Relaxed structures: Pd(111) on YAlO3(100) (orthorhombic perovskite structure)

The metal film is strained to fit the substrate, and the learned potential PET-MAD placed it. DFT then relaxed the substrate's upper half and the film's two nearest planes, with the rest of the film rigid.

The strained film alone (44 Pd atoms), relaxed in r2SCAN+rVV10:
44
Lattice="-7.3621 0 0 0 -10.337 0 0 0 29.5027" pbc="T T F"
Pd -3.234 -8.995 17.334
Pd -0.554 -8.064 17.339
Pd -5.239 -7.124 17.349
Pd -2.563 -6.178 17.34
Pd -7.245 -5.234 17.339
Pd -4.571 -4.295 17.343
Pd -1.888 -3.349 17.338
Pd -6.557 -2.407 17.347
Pd -3.893 -1.473 17.336
Pd -1.22 -0.528 17.331
Pd -5.905 -9.925 17.359
Pd -0.213 -9.673 19.535
Pd -4.891 -8.731 19.54
Pd -2.22 -7.79 19.53
Pd -6.907 -6.856 19.529
Pd -4.228 -5.911 19.532
Pd -1.55 -4.973 19.528
Pd -6.234 -4.036 19.534
Pd -3.557 -3.089 19.53
Pd -0.879 -2.152 19.526
Pd -5.559 -1.216 19.53
Pd -2.882 -0.271 19.528
Pd -1.855 -9.403 21.688
Pd -6.54 -8.463 21.688
Pd -3.863 -7.523 21.688
Pd -1.186 -6.584 21.688
Pd -5.871 -5.644 21.688
Pd -3.194 -4.704 21.688
Pd -0.517 -3.764 21.688
Pd -5.202 -2.825 21.688
Pd -2.525 -1.885 21.688
Pd -7.209 -0.945 21.688
Pd -4.532 -0.006 21.688
Pd -6.094 -10.029 23.935
Pd -3.417 -9.089 23.935
Pd -0.74 -8.15 23.935
Pd -5.425 -7.21 23.935
Pd -2.748 -6.27 23.935
Pd -0.07 -5.331 23.935
Pd -4.755 -4.391 23.935
Pd -2.078 -3.451 23.935
Pd -6.763 -2.511 23.935
Pd -4.086 -1.572 23.935
Pd -1.409 -0.632 23.935

The substrate's slab alone (16 Al, 48 O and 16 Y atoms), relaxed in r2SCAN+rVV10:
80
Lattice="-7.3621 0 0 0 -10.337 0 0 0 29.5027" pbc="T T F"
O -7.245 -8.693 5.5
O -3.8 -8.693 5.5
O -7.245 -3.524 5.5
O -3.8 -3.524 5.5
Y -1.841 -7.895 6.146
Y -1.841 -2.727 6.146
O -5.522 -5.597 6.191
O -5.522 -0.428 6.191
O -1.841 -10.12 6.425
O -1.841 -4.952 6.425
Al -7.26 -10.21 6.499
Al -3.785 -10.21 6.499
Al -7.26 -5.041 6.499
Al -3.785 -5.041 6.499
Y -5.522 -7.782 6.552
Y -5.522 -2.613 6.552
O -3.39 -6.668 7.439
O -0.292 -6.668 7.439
O -3.39 -1.499 7.439
O -0.292 -1.499 7.439
O -7.042 -9.301 8.054
O -4.002 -9.301 8.054
O -7.042 -4.132 8.054
O -4.002 -4.132 8.054
Y -1.841 -5.284 8.748
Y -1.841 -0.115 8.748
O -5.522 -7.305 8.93
O -5.522 -2.137 8.93
Al -7.33 -7.74 9.038
Al -3.714 -7.74 9.038
Al -7.33 -2.571 9.038
Al -3.714 -2.571 9.038
O -1.841 -8.165 9.087
O -1.841 -2.997 9.087
Y -5.522 -10.284 9.427
Y -5.522 -5.116 9.427
O -3.358 -6.236 10.169
O -0.323 -6.236 10.169
O -3.358 -1.067 10.169
O -0.323 -1.067 10.169
O -7.044 -8.815 10.659
O -4 -8.815 10.659
O -7.044 -3.647 10.659
O -4 -3.647 10.659
Y -1.841 -7.703 11.377
Y -1.841 -2.535 11.377
O -5.522 -5.585 11.712
O -5.522 -0.417 11.712
Al -3.65 -10.327 11.772
Al -0.031 -10.327 11.772
Al -3.65 -5.158 11.772
Al -0.031 -5.158 11.772
O -1.841 -9.894 11.88
O -1.841 -4.726 11.88
Y -5.522 -7.869 12.068
Y -5.522 -2.7 12.068
O -3.361 -6.72 12.753
O -0.321 -6.72 12.753
O -3.361 -1.551 12.753
O -0.321 -1.551 12.753
O -7.068 -9.257 13.378
O -3.975 -9.257 13.378
O -7.068 -4.089 13.378
O -3.975 -4.089 13.378
Al -3.577 -7.628 14.31
Al -0.104 -7.628 14.31
Y -1.841 -5.199 14.257
Al -3.577 -2.459 14.31
Al -0.104 -2.459 14.31
Y -1.841 -0.03 14.257
O -5.522 -7.534 14.386
O -5.522 -2.365 14.386
O -1.841 -8.184 14.617
O -1.841 -3.015 14.617
Y -5.522 -5.312 14.677
Y -5.522 -0.143 14.677
O -3.562 -6.113 15.312
O -0.12 -6.113 15.312
O -3.562 -0.945 15.312
O -0.12 -0.945 15.312

The strained film alone (44 Pd atoms), relaxed in r2SCAN+rVV10:
44
Lattice="-7.3621 0 0 0 -10.337 0 0 0 29.5027" pbc="T T F"
Pd -6.307 -10.31 17.661
Pd -3.63 -9.37 17.661
Pd -0.953 -8.43 17.661
Pd -5.638 -7.491 17.661
Pd -2.961 -6.551 17.661
Pd -0.284 -5.611 17.661
Pd -4.969 -4.671 17.661
Pd -2.291 -3.732 17.661
Pd -6.976 -2.792 17.661
Pd -4.299 -1.852 17.661
Pd -1.622 -0.913 17.661
Pd -0.589 -10.03 19.86
Pd -5.274 -9.09 19.86
Pd -2.596 -8.15 19.86
Pd -7.281 -7.211 19.86
Pd -4.604 -6.271 19.86
Pd -1.927 -5.331 19.86
Pd -6.612 -4.391 19.86
Pd -3.935 -3.452 19.86
Pd -1.258 -2.512 19.86
Pd -5.943 -1.572 19.86
Pd -3.266 -0.633 19.86
Pd -2.216 -9.742 22.025
Pd -6.901 -8.803 22.025
Pd -4.224 -7.863 22.025
Pd -1.547 -6.923 22.025
Pd -6.232 -5.983 22.025
Pd -3.555 -5.044 22.025
Pd -0.878 -4.104 22.025
Pd -5.563 -3.164 22.025
Pd -2.886 -2.224 22.025
Pd -0.208 -1.285 22.025
Pd -4.894 -0.345 22.025
Pd -3.778 -9.429 24.272
Pd -1.101 -8.489 24.272
Pd -5.786 -7.549 24.272
Pd -3.109 -6.61 24.272
Pd -0.432 -5.67 24.272
Pd -5.116 -4.73 24.272
Pd -2.439 -3.791 24.272
Pd -7.124 -2.851 24.272
Pd -4.447 -1.911 24.272
Pd -1.77 -0.971 24.272
Pd -6.455 -0.032 24.272
